Relaxed structures: C2/c Bi2Se3O10(11-1) on I-42d CuInTe2(110)

2 cells of Bi2Se3O10(11-1) on 3 of CuInTe2(110), with [1-10] along [1-10]; the film is strained by +4.4% and −1.9% in the plane and −0.2% along its normal. The learned potential PET-MAD placed the film on the substrate, for up to three pairs of terminations. DFT then relaxed up to 6 Å on each side of the interface, with the rest of the substrate held and the rest of the film rigid, and the same atoms of each slab alone.

The strained slab of C2/c Bi2Se3O10(11-1) alone (32 Bi, 160 O and 48 Se atoms), relaxed in r2SCAN+rVV10:
240
Lattice="5.0725 7.1672 0 -17.7265 7.1672 0 0 0 38.4" pbc="T T F"
O -3.744 10.047 7.647
O -15.126 10.06 7.651
O -4.938 5.087 8.764
O -16.201 7.797 8.762
O -4.799 7.783 8.775
O -11.257 12.264 8.773
Se -15.461 9.273 9.002
Se -4.066 9.265 9.004
Bi -6.748 6.462 9.138
Bi -13.072 13.633 9.139
Se -5.444 3.717 9.648
O -11.634 7.203 9.627
O -0.234 7.202 9.627
Se -11.769 10.888 9.645
O -9.146 6.131 9.683
O 2.257 6.136 9.683
O -14.041 8.854 9.815
O -2.64 8.854 9.811
O 1.331 2.961 10.069
Bi -13.63 6.605 10.082
Bi -2.23 6.604 10.082
O -4.999 10.12 10.073
O -13.174 11.727 10.25
O -6.847 4.56 10.254
O -1.16 4.605 10.322
O -7.488 11.772 10.322
Se -10.142 7.208 10.528
Se 1.258 7.209 10.528
O -4.282 3.696 10.896
O -10.612 10.855 10.897
O -0.545 0.271 11.039
O -6.877 7.435 11.039
Se -1.35 3.464 11.533
Se -7.678 10.631 11.533
Bi -9.259 4.285 11.83
Bi 2.143 4.286 11.83
O -10.466 6.204 11.876
O 0.934 6.203 11.875
O -4.818 6.16 12.063
O -13.227 7.277 12.124
O -1.829 7.275 12.124
O -11.143 13.325 12.063
O -6.462 2.807 12.368
O 0.113 3.563 12.418
O -12.793 9.978 12.37
O -6.216 10.732 12.42
Se -17.543 7.095 12.568
Se -6.147 7.095 12.567
O -2.263 4.417 12.682
O -8.591 11.584 12.681
O -15.233 9.01 12.764
O -3.832 9.012 12.764
O -3.491 1.789 12.905
Se -13.639 8.711 12.942
Se -2.238 8.71 12.942
O -9.818 8.956 12.905
Bi -4.439 4.137 13.075
Bi -10.767 11.303 13.075
O -7.221 5.849 13.163
O -13.546 13.017 13.162
O -9.463 4.37 14.148
O 1.936 4.37 14.148
Bi -12.249 5.951 14.334
Bi -0.85 5.951 14.334
Se -3.093 1.36 14.445
Se -9.42 8.527 14.445
O -13.195 8.305 14.472
O -1.795 8.305 14.472
O -1.471 1.179 14.699
O -7.798 8.346 14.699
O -3.084 5.59 14.823
O -9.411 12.757 14.823
Se 0.991 3.103 14.924
O -10.06 7.073 14.893
O 1.34 7.073 14.893
Se -5.336 10.27 14.924
O -5.477 6.544 15.042
O -11.804 13.711 15.042
O -3.735 2.603 15.335
O -10.062 9.77 15.335
O -0.402 3.991 15.37
Bi -7.593 5.847 15.442
Bi 3.806 5.847 15.442
O -6.729 11.159 15.37
O -6.378 3.96 15.562
O -12.704 11.127 15.562
Se -15.39 6.67 15.877
Se -3.991 6.67 15.877
O 1.945 3.061 16.34
O -4.382 10.228 16.34
O -12.5 6.526 16.444
O -1.1 6.526 16.444
Se -6.556 2.925 16.904
Se -12.883 10.092 16.904
O -4.165 5.637 17.221
O -10.492 12.804 17.221
Bi -2.956 3.747 17.344
Bi -9.283 10.914 17.344
O -10.152 5.597 17.415
O 1.247 5.597 17.415
O -6.809 6.996 17.446
O 4.591 6.996 17.446
O -5.07 3.045 17.739
O -11.397 10.212 17.739
O -0.497 2.524 17.894
Se -11.544 6.488 17.858
Se -0.144 6.488 17.858
O -6.824 9.691 17.894
O -7.466 4.008 17.952
O -13.793 11.175 17.952
O -2.755 1.241 18.082
O -9.082 8.409 18.082
Se -1.132 1.066 18.338
Se -7.459 8.233 18.338
O -15.084 8.456 18.31
O -3.685 8.456 18.31
Bi 1.7 3.636 18.451
Bi -4.627 10.803 18.451
O -12.492 5.227 18.638
O -1.093 5.227 18.638
O -3.321 3.885 19.563
O -9.648 11.052 19.563
Bi -6.107 5.466 19.75
Bi -12.434 12.633 19.75
O -0.726 0.652 19.888
O -7.053 7.819 19.888
Se -14.677 8.042 19.861
Se -3.277 8.042 19.861
O -13.055 7.861 20.115
O -1.655 7.861 20.115
O -8.341 5.105 20.239
O 3.059 5.105 20.239
Se -4.266 2.618 20.34
O -15.317 6.587 20.308
O -3.917 6.588 20.308
Se -10.593 9.785 20.34
O -10.734 6.059 20.457
O 0.665 6.059 20.457
O -5.66 3.506 20.786
O -15.319 9.285 20.751
O -3.92 9.285 20.751
O -11.986 10.673 20.786
Bi -12.85 5.362 20.858
Bi -1.451 5.362 20.858
O -0.235 3.475 20.978
O -6.562 10.642 20.978
Se -9.248 6.184 21.292
Se 2.152 6.184 21.292
O -3.312 2.575 21.755
O -9.639 9.742 21.755
O -6.357 6.041 21.859
O -12.684 13.208 21.859
Se -0.414 2.44 22.32
Se -6.741 9.607 22.32
O -9.422 5.152 22.636
O 1.977 5.152 22.636
O -4.01 5.112 22.83
Bi -14.54 10.429 22.76
Bi -3.141 10.429 22.76
O -10.337 12.279 22.83
O -12.066 6.511 22.862
O -0.666 6.511 22.862
O 1.073 2.559 23.155
O -5.254 9.727 23.155
Se -5.401 6.003 23.274
O -12.081 9.206 23.31
O -0.681 9.206 23.31
Se -11.728 13.17 23.274
O -1.324 3.523 23.368
O -7.651 10.69 23.368
O -14.339 7.923 23.498
O -2.94 7.923 23.498
O -8.942 7.971 23.726
O 2.458 7.971 23.726
Se -12.716 7.748 23.754
Se -1.317 7.748 23.754
Bi -3.557 3.151 23.867
Bi -9.884 10.318 23.867
O -6.35 4.741 24.054
O -12.677 11.909 24.054
O -14.896 10.459 24.994
O -3.497 10.459 24.994
Bi -11.389 4.969 25.125
Bi 0.011 4.969 25.125
O -12.322 7.314 25.295
O -0.922 7.314 25.295
Se -8.524 7.556 25.267
Se 2.875 7.557 25.267
O -2.19 4.697 25.494
O -6.933 7.253 25.48
O 4.467 7.253 25.48
O -8.517 11.864 25.494
Se -15.952 9.194 25.602
Se -4.553 9.194 25.602
O -9.376 6.288 25.84
O 2.024 6.289 25.84
O -4.572 5.573 25.851
O -10.899 12.74 25.851
O -2.604 1.808 26.111
O 0.456 2.962 26.113
O -8.931 8.976 26.111
O -5.871 10.13 26.113
O -5.41 2.895 26.349
O -11.737 10.062 26.349
Bi -6.614 4.792 26.37
Bi -12.941 11.959 26.37
Se -3.081 5.619 26.683
Se -9.408 12.786 26.683
O -15.124 8.894 27.081
O -3.724 8.894 27.081
O -11.611 5.353 27.31
O -0.212 5.353 27.31
Se -12.087 9.032 27.677
Se -0.688 9.032 27.677
O -9.043 4.523 27.948
O -3.274 4.457 27.884
O 2.357 4.523 27.948
O -9.601 11.624 27.884
Bi -2.268 2.464 28.179
Bi -8.595 9.631 28.179
O -5.927 5.957 28.317
O -12.254 13.125 28.317
O -4.272 1.837 28.572
O -6.728 2.94 28.561
Se -10.445 5.395 28.56
Se 0.954 5.395 28.56
O -10.599 9.004 28.572
O -13.055 10.107 28.561
O 0.302 1.47 28.688
O -8.233 7.352 28.747
O 3.166 7.352 28.747
O -6.025 8.637 28.688
Bi -15.451 9.792 29.013
Bi -4.051 9.792 29.013
Se -6.631 7.151 29.212
Se 4.769 7.151 29.212
O 0.47 4.082 29.52
O -5.857 11.249 29.52
O -6.419 6.953 30.788
O -12.746 14.12 30.788
